Relaxed structures from a DFT study of one Kr atom in amorphous Al2O3

They can include metastable forms, forms that only their symmetry keeps from distorting, and reference structures, such as a clean host or a free molecule. Many lattices were held, and may come from another functional. Learned potentials proposed many of the starting structures, and made any amorphous part.

A cell of the film with one added Kr (44 Al, 1 Kr and 66 O atoms), relaxed in r2SCAN+rVV10:
111
Lattice="10.6139 0.2019 -0.0812 0.2051 10.4397 0.0817 -0.0817 0.0798 10.5084" pbc="T T T"
Al 2.671 0.398 0.025
O 9.346 0.894 0.043
O 2.845 6.07 0.142
O 5.561 1.748 0.234
Al 6.637 8.214 0.264
O 0.611 4.628 0.403
O 4.92 7.87 0.442
Al 4.922 3.395 0.614
Al 1.17 6.347 0.71
Al 9.103 7.21 0.727
O 8.616 5.203 0.785
Al 0.123 1.583 0.856
O 1.909 2.177 0.937
O 5.513 5.12 0.93
O 6.844 9.947 0.871
Al 0.606 8.974 0.963
Al 4.239 6.44 1.15
Al 8.576 10.407 1.243
O 9.493 8.943 1.318
O 3.565 0.159 1.639
Al 5.319 0.525 1.562
O 9.843 3.022 1.638
O 7.394 7.307 1.713
O 1.743 7.841 1.668
O 0.789 0.09 1.769
Al 7.11 5.189 1.774
O 10.376 6.536 1.85
Al 10.356 4.763 2.036
O 4.262 3.123 2.294
O 6.996 3.403 2.328
Al 2.492 2.925 2.507
O 8.501 0.92 2.606
Al 8.607 2.75 2.867
O 1.296 4.114 2.905
O 3.731 6.542 2.874
Al 2.447 10.486 2.912
O 5.959 0.987 3.152
Al 2.203 7.468 3.259
Al 5.672 2.726 3.366
O 6.984 5.652 3.507
Al 7.257 7.485 3.507
O 2.322 1.587 3.646
O 9.404 4.447 3.594
O 2.51 9.089 3.923
O 5.631 7.972 4.054
Al 7.704 0.575 4.198
O 1.374 6.318 4.229
O 7.694 9.172 4.201
Al 4.453 6.774 4.476
O 8.156 2.333 4.552
Al 1.039 4.542 4.675
Al 8.311 5.309 4.658
O 8.587 7.013 4.758
O 2.628 3.814 5.036
O 5.226 2.784 5.065
O 4.591 10.15 5.343
Al 1.976 2.033 5.364
O 0.35 2.808 5.393
O 5.058 5.497 5.448
Al 9.062 8.576 5.387
Al 6.074 9.139 5.376
O 9.351 10.479 5.467
O 3.169 7.48 5.646
O 0.247 8.338 5.617
O 1.587 0.259 5.781
O 6.711 0.397 5.816
Al 9.286 2.858 5.814
Al 3.086 9.333 5.763
Al 4.107 3.988 5.918
Al 1.356 6.973 5.906
Al 5.039 1.213 6.003
O 8.456 4.427 6.208
O 0.498 5.386 6.2
Al 0.303 9.992 6.307
O 3.347 1.925 6.526
O 5.851 7.946 6.676
O 8.293 8.775 7.024
Al 5.123 6.307 7.147
O 9.095 1.828 7.209
Al 8.37 10.631 7.155
O 4.006 4.841 7.459
O 5.074 0.821 7.749
O 3.201 9.416 7.656
O 1.248 7.198 7.783
Kr 6.076 3.218 7.852
Al 8.089 4.845 7.921
Al 0.504 5.57 7.917
O 6.839 6.068 7.883
O 10.513 9.993 7.894
Al 3.317 0.744 7.962
Al 7.198 7.86 8.093
O 1.687 4.554 8.618
O 9.589 5.511 8.591
O 4.174 6.91 8.591
O 7.541 0.667 8.711
Al 0.827 8.592 8.83
Al 8.942 1.886 9.015
Al 3.276 5.335 9.024
O 6.093 8.969 9.031
O 2.31 1.577 9.108
Al 4.293 8.604 9.076
O 8.24 3.55 9.208
Al 5.848 0.4 9.285
O 10.57 2.796 9.625
Al 1.78 3.182 9.774
O 7.942 7.662 9.815
O 4.24 10.288 9.791
O 3.563 3.809 10.016
Al 9.592 4.375 10.058
O 1.623 9.604 10.116
O 0.122 7.574 10.171

A cell of the film with one added Kr (44 Al, 1 Kr and 66 O atoms), relaxed in r2SCAN+rVV10:
111
Lattice="10.6139 0.2019 -0.0812 0.2051 10.4397 0.0817 -0.0817 0.0798 10.5084" pbc="T T T"
Al 2.805 0.517 0.066
O 9.519 0.556 0.126
O 4.915 7.737 0.212
O 5.426 1.718 0.303
O 0.587 4.556 0.286
Al 1.118 6.424 0.524
O 6.892 10.096 0.62
Al 4.912 3.371 0.711
O 8.52 5.209 0.7
Al 6.407 8.328 0.901
Al 0.177 1.427 0.952
O 1.855 2.153 1.045
O 5.427 5.129 1.003
Al 8.942 7.141 0.977
Al 4.148 6.431 1.113
Al 0.553 9.025 1.094
Al 8.567 10.206 1.221
Al 5.264 0.385 1.602
O 9.864 3.045 1.636
O 1.774 7.853 1.617
O 9.479 8.791 1.604
O 3.456 0.354 1.731
Al 7.052 5.112 1.733
O 10.415 6.474 1.705
Al 10.592 4.741 2.017
O 7.294 7.111 1.969
O 0.645 0.058 2.068
O 6.864 3.291 2.105
O 4.276 3.116 2.411
O 5.613 9.13 2.382
O 8.409 0.822 2.493
Al 8.419 2.559 2.474
Al 2.541 2.922 2.535
O 1.617 4.353 2.785
Al 2.168 0.159 2.94
O 3.843 6.653 2.941
O 5.931 0.968 3.232
Al 2.333 7.63 3.2
Al 5.672 2.733 3.43
O 7.156 5.282 3.565
Al 7.103 7.09 3.748
O 2.126 1.712 3.765
O 10.036 4.734 3.792
O 2.675 9.183 3.941
Al 5.831 9.527 4.096
Al 7.864 0.689 4.211
O 8.315 2.529 4.216
O 1.41 6.617 4.224
O 7.7 9.319 4.202
Al 1.135 4.906 4.514
O 5.728 7.755 4.594
Al 8.575 5.14 4.678
Al 4.302 6.755 4.744
O 8.421 6.892 4.911
O 5.209 2.849 5.11
O 2.422 3.842 5.223
O 10.512 8.674 5.31
O 4.701 10.222 5.29
Al 8.793 8.511 5.375
O 9.313 0.637 5.513
Al 1.885 2.002 5.537
O 6.833 0.853 5.699
O 4.818 5.414 5.69
Al 9.266 2.566 5.755
O 3.096 7.603 5.76
O 1.566 0.211 5.853
Al 1.216 7.258 5.944
Al 3.175 9.423 5.865
Al 5.157 1.27 6.045
Al 3.97 3.781 6.068
O 8.59 4.212 6.111
O 0.632 5.568 6.231
O 0.364 2.725 6.251
O 3.391 1.896 6.515
Al 0.289 9.879 6.468
O 8.202 9.125 6.919
Al 7.99 0.472 6.956
Al 0.428 4.233 7.346
O 8.548 2.142 7.367
Al 5.299 5.586 7.444
O 1.158 8.365 7.411
O 3.522 9.568 7.658
O 4.202 4.238 7.763
O 5.294 1.234 7.863
Al 8.045 3.887 7.902
O 6.833 5.112 7.959
Kr 9.211 6.91 7.996
Al 3.541 0.864 8.067
O 10.359 10.557 8.094
O 9.688 4.441 8.374
O 4.246 6.7 8.382
O 1.725 4.367 8.493
O 6.033 9.041 8.6
Al 7.713 8.834 8.651
O 7.661 0.27 8.762
Al 4.431 8.48 8.949
Al 0.786 9.083 8.949
Al 3.25 5.171 9.025
Al 9.164 1.511 9.064
O 2.49 1.682 9.169
Al 5.867 0.471 9.387
O 8.122 2.991 9.618
O 0.019 2.329 9.808
O 4.33 10.255 9.849
Al 1.724 3.188 9.9
Al 9.496 4.069 10.128
O 0.194 7.857 10.116
O 7.803 8.006 10.231
O 3.417 3.872 10.306
O 1.564 9.935 10.306
O 2.706 6.237 10.491

A cell of the film with one added Kr (44 Al, 1 Kr and 66 O atoms), relaxed in r2SCAN+rVV10:
111
Lattice="10.6139 0.2019 -0.0812 0.2051 10.4397 0.0817 -0.0817 0.0798 10.5084" pbc="T T T"
Al 2.717 0.549 0.055
O 2.879 5.997 0.053
O 0.616 4.579 0.222
O 9.116 1.035 0.281
O 5.574 1.686 0.296
Al 6.576 8.187 0.26
O 4.874 7.801 0.367
Al 1.229 6.399 0.494
Al 4.989 3.347 0.658
O 8.679 5.164 0.788
Al 8.994 7.131 0.797
Al 0.086 1.516 0.921
O 5.517 5.103 0.919
Al 0.65 8.99 0.911
O 1.872 2.138 0.977
O 6.773 9.837 1
Al 4.215 6.383 1.124
O 9.511 8.863 1.134
Al 8.504 10.25 1.271
O 1.873 7.902 1.526
Al 5.28 0.491 1.638
O 10.473 6.557 1.618
O 3.503 0.243 1.726
Al 7.124 5.081 1.685
O 9.94 3.02 1.838
O 7.37 7.261 1.753
O 0.66 0.054 1.887
Al 10.497 4.786 1.981
O 6.967 3.278 2.099
O 4.32 3.088 2.36
Al 2.548 2.942 2.493
Al 8.475 2.437 2.569
O 8.493 0.679 2.669
O 1.564 4.342 2.714
Al 2.131 0.143 2.896
O 3.788 6.599 2.859
Al 2.328 7.647 3.139
O 5.976 0.987 3.2
Al 5.754 2.736 3.424
O 7.139 5.441 3.425
Al 7.198 7.332 3.552
O 2.12 1.71 3.696
O 9.978 4.795 3.779
O 2.524 9.19 3.951
O 1.365 6.615 4.092
O 5.657 7.899 4.151
Al 7.678 0.572 4.259
O 8.104 2.47 4.299
O 7.69 9.166 4.278
Al 1.136 4.9 4.429
Al 4.386 6.782 4.544
Al 8.469 5.166 4.602
O 8.386 6.886 4.869
O 5.279 2.812 5.118
O 2.485 3.859 5.127
O 10.548 8.659 5.218
Al 8.867 8.434 5.411
O 9.226 0.581 5.487
Al 1.891 2.069 5.473
O 4.882 5.439 5.482
Al 6.1 9.089 5.509
O 4.64 10.139 5.491
O 3.172 7.544 5.622
O 6.738 0.491 5.846
Al 9.142 2.541 5.807
Al 1.304 7.245 5.79
O 1.57 0.308 5.859
Al 4.059 3.866 6.007
Al 3.071 9.359 5.971
Al 5.118 1.261 6.064
O 0.3 2.795 6.133
O 8.354 4.238 6.066
O 0.764 5.557 6.14
Al 0.285 9.913 6.298
O 3.375 1.999 6.506
O 5.854 7.783 6.728
O 8.033 8.936 6.919
Al 8.173 0.271 7.197
Al 5.229 6.1 7.182
O 1.408 8.46 7.167
Al 0.515 4.249 7.264
O 8.571 2.086 7.399
O 4.416 4.494 7.648
O 3.499 9.6 7.747
Al 7.972 4.398 7.815
Kr 9.737 7.113 7.767
O 5.198 1.228 7.873
O 6.931 5.87 7.874
O 10.194 10.256 7.886
Al 3.453 0.928 8.028
Al 7.146 7.777 8.084
O 9.71 4.606 8.223
O 1.811 4.361 8.426
O 4.113 6.817 8.472
Al 0.825 9.04 8.748
O 7.527 0.5 8.9
Al 3.369 5.168 8.985
Al 4.314 8.564 9.046
O 6.084 8.953 9.027
O 2.369 1.692 9.118
Al 8.686 1.874 9.194
Al 5.814 0.469 9.356
O 7.906 3.501 9.434
O 10.464 2.66 9.715
O 7.872 7.56 9.846
Al 1.731 3.227 9.859
O 4.279 10.319 9.883
Al 9.537 4.26 9.974
O 0.463 7.774 9.958
O 1.46 10.012 10.131
O 3.528 3.766 10.176

A cell of the film (44 Al and 66 O atoms), relaxed in r2SCAN+rVV10:
110
Lattice="10.6139 0.2019 -0.0812 0.2051 10.4397 0.0817 -0.0817 0.0798 10.5084" pbc="T T T"
O 9.256 1.053 -0.039
Al 6.753 8.242 0.188
Al 2.786 0.68 0.308
O 5.57 1.726 0.34
O 1.098 0.066 0.41
O 0.806 4.64 0.35
O 5.042 7.851 0.389
Al 0.203 1.632 0.525
Al 1.338 6.427 0.456
Al 5.156 3.441 0.766
O 8.868 5.384 0.833
O 5.66 5.215 0.853
Al 9.292 7.265 0.852
O 6.893 9.933 0.906
O 2.001 2.282 1.06
Al 4.327 6.419 1.091
Al 8.595 10.477 1.15
O 1.871 7.991 1.339
O 9.937 3.074 1.424
O 9.579 9.029 1.368
Al 0.684 9.244 1.5
Al 5.37 0.509 1.661
Al 7.226 5.249 1.702
O 7.516 7.328 1.69
O 3.629 0.179 1.868
O 7.037 3.41 2.008
Al 10.591 4.748 2.01
O 0.245 6.366 2.075
O 4.454 3.16 2.439
O 8.52 0.983 2.511
Al 8.637 2.804 2.637
Al 2.688 2.877 2.626
O 3.635 6.365 2.699
Al 1.979 7.159 2.9
O 1.425 4.032 2.994
O 0.923 10.02 3.096
O 6.023 0.984 3.226
O 9.416 4.402 3.404
O 6.936 5.543 3.448
Al 2.774 10.261 3.388
Al 5.957 2.793 3.52
Al 7.183 7.421 3.512
O 2.924 8.545 3.705
O 2.532 1.548 3.764
O 5.57 8.028 3.956
Al 7.681 0.625 4.117
O 7.811 2.569 4.301
O 1.624 6.272 4.345
Al 4.023 7.154 4.356
O 7.724 9.18 4.402
Al 8.331 5.182 4.559
O 8.552 6.912 4.574
Al 1.159 4.492 4.718
Al 0.273 9.976 4.773
O 9.286 0.707 5.014
O 5.218 2.868 5.184
O 0.325 2.739 5.318
O 2.646 3.74 5.272
O 10.587 8.552 5.308
Al 6.041 9.212 5.259
Al 1.941 1.961 5.409
O 4.739 5.839 5.367
O 4.509 10.134 5.425
Al 9.23 2.592 5.634
O 1.75 10.459 5.592
Al 8.883 8.204 5.739
O 6.624 0.545 5.797
Al 4.207 4.202 5.857
Al 1.197 7.083 5.901
O 2.933 7.671 5.979
Al 4.927 1.306 6.106
O 8.436 4.321 6.124
O 0.414 5.321 6.083
Al 3.062 9.392 6.226
O 3.166 1.647 6.607
O 6.078 8.006 6.563
Al 7.823 0.501 7.138
Al 5.208 6.366 7.082
O 8.736 7.012 7.148
O 8.989 1.848 7.228
O 8.451 9.269 7.201
O 4.48 4.666 7.52
Al 8.16 5.093 7.749
O 0.786 7.121 7.72
Al 0.692 5.319 7.759
O 5.088 1.163 7.896
O 3.29 9.555 7.946
O 6.712 6.073 8.033
Al 7.252 7.924 7.964
Al 3.361 0.863 8.191
O 4.197 6.968 8.449
O 1.986 4.538 8.519
Al 9.819 7.404 8.537
O 9.8 5.475 8.614
O 7.401 0.903 8.809
Al 8.761 2.105 8.991
Al 3.592 5.283 8.974
O 6.137 9.041 9.009
O 8.156 3.776 9.129
Al 4.334 8.606 9.189
O 2.398 1.729 9.302
Al 5.782 0.564 9.415
O 10.587 2.922 9.467
O 8.15 7.766 9.715
Al 1.95 3.376 9.915
O 4.245 10.341 9.989
Al 9.642 4.395 10.07
O 10.548 7.536 10.105
O 3.741 3.875 10.17
O 2.913 6.215 10.475

A cell of the film (44 Al and 66 O atoms), relaxed in r2SCAN+rVV10:
110
Lattice="10.6139 0.2019 -0.0812 0.2051 10.4397 0.0817 -0.0817 0.0798 10.5084" pbc="T T T"
Al 2.68 0.428 0.021
O 9.177 0.984 0.207
O 4.937 7.661 0.185
O 5.458 1.66 0.32
O 0.585 4.596 0.32
Al 1.135 6.379 0.546
O 6.858 9.997 0.628
Al 4.897 3.299 0.706
O 8.566 5.206 0.783
Al 0.055 1.557 0.933
Al 8.968 7.144 0.932
Al 6.402 8.254 0.919
O 1.763 2.18 1.003
O 5.467 5.048 1.01
Al 0.563 8.984 1.033
Al 4.19 6.364 1.101
Al 8.497 10.293 1.244
O 9.463 8.875 1.375
Al 5.172 0.3 1.578
O 1.787 7.859 1.575
O 3.351 0.348 1.688
O 9.865 3.06 1.808
Al 7.08 5.043 1.784
O 10.418 6.52 1.758
O 0.575 0.079 1.93
O 7.364 7.137 1.993
Al 10.547 4.764 2.064
O 6.902 3.221 2.203
O 4.247 3.058 2.409
O 5.546 9.063 2.381
Al 2.493 2.911 2.509
O 8.394 0.747 2.638
Al 8.451 2.494 2.632
O 1.609 4.363 2.766
Al 2.06 0.176 2.902
O 3.874 6.653 2.883
O 5.847 0.87 3.222
Al 2.376 7.649 3.156
Al 5.635 2.618 3.435
O 7.188 5.283 3.576
O 2.025 1.718 3.744
Al 7.198 7.113 3.777
O 10.062 4.732 3.856
O 2.633 9.216 3.904
Al 5.862 9.501 4.082
O 1.52 6.588 4.189
O 7.761 9.201 4.269
Al 8.004 0.574 4.378
O 8.364 2.48 4.367
Al 1.185 4.891 4.508
O 5.769 7.718 4.575
Al 8.573 5.072 4.703
Al 4.338 6.731 4.655
O 8.474 6.799 4.963
O 5.311 2.763 5.156
O 2.484 3.824 5.195
O 10.586 8.604 5.268
O 4.775 10.199 5.326
O 9.436 0.538 5.52
Al 1.885 2.041 5.548
Al 8.879 8.372 5.465
O 4.785 5.385 5.625
O 3.189 7.629 5.692
O 1.626 0.226 5.86
O 6.988 0.656 5.874
Al 9.284 2.547 5.907
Al 1.319 7.23 5.896
Al 3.237 9.437 5.857
Al 5.315 1.188 6.121
Al 4.034 3.728 6.083
O 8.541 4.215 6.206
O 0.698 5.589 6.193
O 0.375 2.811 6.313
Al 0.401 9.788 6.419
O 3.4 1.937 6.525
Al 8.323 0.268 7.119
O 8.362 8.816 7.073
Al 5.215 5.79 7.343
O 8.694 2 7.435
Al 0.406 4.376 7.38
O 1.278 8.258 7.371
O 3.522 9.597 7.653
O 4.348 4.297 7.773
O 6.866 5.864 7.755
O 5.245 1.228 7.923
Al 8.026 4.606 7.874
Al 3.486 0.897 8.033
O 10.285 10.285 7.969
O 4.091 6.749 8.348
O 9.682 5.074 8.378
O 1.746 4.353 8.486
Al 7.618 8.641 8.647
O 5.972 9.028 8.593
O 7.622 0.214 8.808
Al 0.686 8.887 8.869
Al 3.275 5.152 9.023
Al 4.358 8.487 8.954
O 2.379 1.634 9.157
Al 8.793 1.87 9.161
Al 5.833 0.354 9.365
O 7.981 3.499 9.358
O 10.453 2.739 9.686
Al 1.701 3.186 9.886
O 4.267 10.195 9.901
Al 9.505 4.357 10.026
O 0.146 7.675 10.052
O 7.767 7.804 10.158
O 1.431 9.855 10.194
O 3.428 3.806 10.269
O 2.73 6.164 10.528

A cell of the film with one added Kr (44 Al, 1 Kr and 66 O atoms), relaxed in r2SCAN+rVV10:
111
Lattice="10.3617 -0.0377 0.2703 -0.0327 10.7038 -0.0019 0.276 0.0016 10.5799" pbc="T T T"
Al 4.892 2.118 0.478
Al 5.338 5.028 0.517
O 2.33 10.068 0.531
O 3.969 3.867 0.648
O 5.175 0.338 0.651
O 9.837 9.761 0.723
Al 1.87 7.454 0.788
Al 7.866 6.03 0.895
O 9.501 5.287 0.974
Al 4.528 7.958 1.021
O 1.941 5.832 1.506
O 6.77 4.609 1.55
O 4.946 6.362 1.605
O 7.493 0.47 1.721
Al 2.264 4.043 1.741
O 10.101 1.326 1.836
O 0.359 7.693 1.773
O 2.416 2.09 2.14
Al 0.212 5.86 2.095
O 5.383 2.376 2.227
O 2.978 8.295 2.203
Al 2.713 10.092 2.174
Al 5.931 10.482 2.249
O 7.613 7.068 2.318
O 5.482 8.71 2.424
Al 10.138 9.268 2.436
Al 8.56 1.329 2.701
O 0.6 4.164 2.695
Al 0.95 1.408 2.798
Al 6.64 3.463 2.844
O 4.095 0.234 2.932
O 1.127 10.325 2.927
Al 5.946 6.963 3.024
O 8.327 3.029 3.129
Al 3.864 2.215 3.166
O 3.398 4.022 3.279
O 8.943 8.926 3.683
Al 3.198 7.873 3.93
O 9.716 6.078 3.986
Al 8.302 7.281 4.013
Al 9.763 3.561 4.139
O 4.538 6.755 4.142
O 6.336 10.645 4.056
O 8.921 0.654 4.27
O 0.43 2.159 4.311
Al 3.475 5.333 4.393
O 7.037 6.021 4.379
O 2.132 6.531 4.423
O 6.057 3.57 4.536
Al 4.69 10.674 4.658
O 3.266 9.394 4.817
Al 7.872 9.964 4.79
O 4.137 1.728 4.863
Al 0.514 6.308 5.062
O 7.133 8.372 5.294
Al 7.123 4.673 5.436
O 8.735 3.908 5.615
Al 9.961 0.896 5.755
Al 4.825 3.097 5.76
O 3.805 4.581 5.948
O 10.338 7.716 6.011
O 0.847 10.447 6.004
O 0.643 4.852 6.058
Al 2.565 10.01 6.331
O 5.102 10.087 6.356
O 8.543 10.533 6.472
Al 5.994 8.48 6.661
O 6.15 4.74 6.896
Al 0.328 8.955 6.862
O 2.998 0.815 7.149
O 10.373 2.069 7.145
O 5.321 2.309 7.243
Al 9.519 3.66 7.268
O 4.898 7.277 7.284
Al 4.484 5.579 7.378
O 2.076 8.735 7.441
Kr 8.508 6.283 7.524
Al 4.87 0.628 7.643
Al 1.553 4.788 7.559
Al 1.548 1.737 7.7
O 2.71 6.026 7.946
O 2.349 3.285 8.02
O 7.989 3.174 8.109
O 7.082 8.658 8.101
Al 8.141 10.172 8.161
Al 6.186 3.54 8.275
O 6.503 0.369 8.532
O 9.688 9.11 8.52
O 10.401 4.449 8.736
Al 2.706 7.632 8.716
O 4.671 4.487 8.835
O 4.128 10.15 8.889
O 1.249 0.9 9.262
O 8.757 0.527 9.474
Al 7.085 7.551 9.506
Al 8.037 2.131 9.553
Al 3.279 3.543 9.596
Al 2.884 0.348 9.764
O 3.828 1.851 9.833
O 1.225 7.639 9.767
Al 5.654 10.129 9.778
O 6.432 2.792 9.987
O 6.777 5.889 10.038
Al 10.044 8.44 10.131
O 8.633 7.445 10.346
O 3.614 7.549 10.286
O 6.009 8.568 10.426
O 9.453 2.599 10.492
Al 10.449 4.029 10.478
O 1.787 3.767 10.598
Al 10.119 0.794 10.665

A cell of the film with one added Kr (44 Al, 1 Kr and 66 O atoms), relaxed in r2SCAN+rVV10:
111
Lattice="10.3617 -0.0377 0.2703 -0.0327 10.7038 -0.0019 0.276 0.0016 10.5799" pbc="T T T"
Al 4.678 2.26 0.503
Al 5.417 4.95 0.535
O 2.451 10.02 0.492
O 5.329 0.576 0.603
O 3.896 3.971 0.633
Al 1.8 7.465 0.672
O 9.963 9.829 0.743
Al 4.37 7.746 0.77
O 9.488 5.34 0.9
Al 7.845 6.052 0.96
O 1.899 5.884 1.414
O 6.785 4.58 1.645
O 5.059 6.393 1.559
Kr 7.347 9.569 1.593
Al 2.215 4.129 1.662
O 0.341 7.716 1.704
O 10.13 1.421 1.816
O 7.346 1.736 2.012
O 2.455 2.02 2.026
O 3.116 8.216 2.037
Al 0.193 5.883 2.065
Al 2.811 10.009 2.158
O 5.143 2.442 2.309
Al 5.886 0.714 2.373
O 7.56 6.986 2.449
Al 10.23 9.281 2.48
O 0.624 4.212 2.64
Al 1.021 1.399 2.765
O 4.248 0.054 2.877
Al 8.811 1.773 2.897
Al 6.792 3.321 2.862
O 1.215 10.33 2.874
Al 5.908 6.659 3.24
Al 3.657 2.372 3.268
O 3.121 4.046 3.273
O 8.547 3.398 3.477
O 5.252 8.353 3.532
Al 3.532 7.709 3.808
O 9.097 8.899 3.78
O 6.475 0.084 4.016
O 9.751 6.119 3.996
O 4.43 6.184 4.116
Al 8.287 7.3 4.126
O 9.011 0.659 4.208
O 0.506 2.172 4.292
O 2.104 6.766 4.347
Al 10.08 3.832 4.418
Al 4.927 9.915 4.389
O 6.176 3.436 4.587
Al 3.052 5.195 4.554
O 7.072 6.023 4.579
O 3.202 9.26 4.695
O 3.923 1.798 4.844
Al 7.935 10.021 4.794
Al 0.546 6.463 5.029
O 7.298 8.419 5.337
Al 7.218 4.583 5.496
O 1.088 4.79 5.52
Al 9.995 0.882 5.723
Al 4.819 2.992 5.704
O 8.901 4.07 5.898
O 0.758 10.301 5.873
O 3.795 4.451 5.998
Al 2.5 9.94 6.134
O 5.175 9.89 6.24
O 10.123 7.409 6.416
O 8.524 10.639 6.481
Al 6.129 8.365 6.669
Al 0.266 8.887 6.892
O 2.952 0.69 7.045
O 6.246 4.705 6.961
O 10.375 2.001 7.148
O 5.285 2.215 7.222
O 4.98 7.199 7.245
Al 1.576 4.691 7.256
Al 4.53 5.521 7.293
O 2.042 8.7 7.337
Al 4.876 0.482 7.461
Al 9.346 3.438 7.481
Al 1.583 1.661 7.644
O 2.646 5.973 7.756
O 2.281 3.236 7.949
O 7.232 8.542 8.08
O 7.859 2.968 8.224
Al 8.13 10.221 8.19
Al 6.098 3.465 8.27
O 6.483 0.249 8.462
O 10.376 4.517 8.489
Al 2.572 7.531 8.564
O 9.715 9.291 8.569
O 4.606 4.457 8.765
O 4.122 10.221 8.858
O 1.238 0.884 9.229
Al 3.2 3.594 9.502
Al 7.08 7.526 9.495
Al 2.867 0.354 9.741
O 8.6 0.532 9.709
O 1.142 7.641 9.672
Al 7.921 2.168 9.816
Al 5.597 10.209 9.807
O 3.703 1.911 9.857
O 6.316 2.952 10.098
O 6.835 5.863 10.055
O 3.506 7.384 10.089
Al 10.021 8.513 10.136
Al 10.447 4.165 10.319
O 9.515 2.687 10.372
O 8.594 7.53 10.408
O 5.864 8.556 10.366
O 1.743 3.861 10.499
Al 10.164 0.862 10.649

A cell of the film with one added Kr (44 Al, 1 Kr and 66 O atoms), relaxed in r2SCAN+rVV10:
111
Lattice="10.3617 -0.0377 0.2703 -0.0327 10.7038 -0.0019 0.276 0.0016 10.5799" pbc="T T T"
Al 5.274 4.994 0.443
Al 4.835 2.135 0.54
O 2.361 10.077 0.571
O 5.16 0.379 0.652
O 3.913 3.831 0.712
O 9.862 9.774 0.75
Al 1.861 7.413 0.808
Al 7.907 6.13 0.878
O 9.443 5.251 0.987
Al 4.524 7.997 1.029
O 1.899 5.792 1.518
O 4.853 6.362 1.48
O 7.461 0.545 1.707
O 0.303 7.657 1.732
O 10.103 1.343 1.843
Al 2.222 4.011 1.782
O 6.519 4.712 1.873
O 2.375 2.103 2.148
Al 0.174 5.843 2.114
O 2.897 8.227 2.22
Al 2.721 10.022 2.219
Al 5.896 10.536 2.244
O 5.338 2.325 2.3
O 7.515 7.05 2.331
O 5.29 8.868 2.37
Al 10.137 9.232 2.454
Al 8.571 1.324 2.707
O 0.563 4.161 2.733
Al 0.944 1.365 2.81
Al 5.995 6.274 2.909
O 1.115 10.29 2.94
O 4.006 0.282 2.997
Al 6.599 3.349 2.965
Al 3.796 2.172 3.224
O 8.315 3.014 3.178
O 3.347 3.973 3.355
O 8.9 8.905 3.656
Al 3.393 7.818 3.877
O 9.702 6.117 3.995
O 4.614 6.548 4.046
Al 8.202 7.285 4.028
O 6.344 10.658 4.052
Al 9.773 3.538 4.2
O 8.945 0.621 4.262
O 0.444 2.129 4.331
O 7.097 5.878 4.407
Al 3.419 5.284 4.462
O 2.201 6.585 4.464
O 6.068 3.48 4.662
Al 4.707 10.655 4.675
O 3.37 9.314 4.849
Al 7.869 9.947 4.783
O 4.116 1.699 4.929
Al 0.548 6.344 5.035
O 7.152 8.341 5.312
Al 7.142 4.594 5.538
O 8.759 3.846 5.699
Al 9.985 0.856 5.755
Al 4.78 3.056 5.827
O 3.819 4.567 6.02
O 0.724 4.872 6.003
O 10.331 7.709 6.033
O 0.878 10.409 5.978
Al 2.59 9.97 6.32
O 5.174 10.11 6.386
O 8.55 10.53 6.474
Al 6.021 8.482 6.675
Al 0.358 8.938 6.869
O 6.172 4.752 6.997
O 3.008 0.777 7.159
O 10.396 2.014 7.172
O 5.279 2.334 7.339
O 4.933 7.27 7.292
Al 9.482 3.547 7.353
Al 4.5 5.585 7.434
Al 1.562 4.774 7.529
O 2.096 8.719 7.455
Kr 8.545 6.276 7.561
Al 4.881 0.628 7.677
Al 1.582 1.716 7.724
O 2.37 3.281 8.033
O 2.721 6.004 7.982
O 7.104 8.674 8.111
O 7.951 3.089 8.168
Al 8.178 10.164 8.17
Al 6.183 3.542 8.353
O 9.722 9.116 8.523
O 6.542 0.43 8.6
O 10.401 4.403 8.717
Al 2.682 7.616 8.74
O 4.161 10.162 8.914
O 4.701 4.554 8.978
O 1.271 0.895 9.289
O 8.78 0.481 9.511
Al 7.097 7.542 9.502
Al 7.958 2.034 9.621
Al 3.243 3.544 9.639
Al 2.909 0.343 9.802
O 3.821 1.865 9.842
O 1.203 7.604 9.772
Al 5.679 10.138 9.811
O 6.419 2.868 10.109
O 6.88 5.847 10.125
Al 10.071 8.473 10.143
O 3.588 7.585 10.288
O 8.642 7.508 10.358
O 6.015 8.552 10.405
O 9.408 2.579 10.497
Al 10.41 4.002 10.476
O 1.74 3.749 10.614
Al 10.139 0.799 10.682
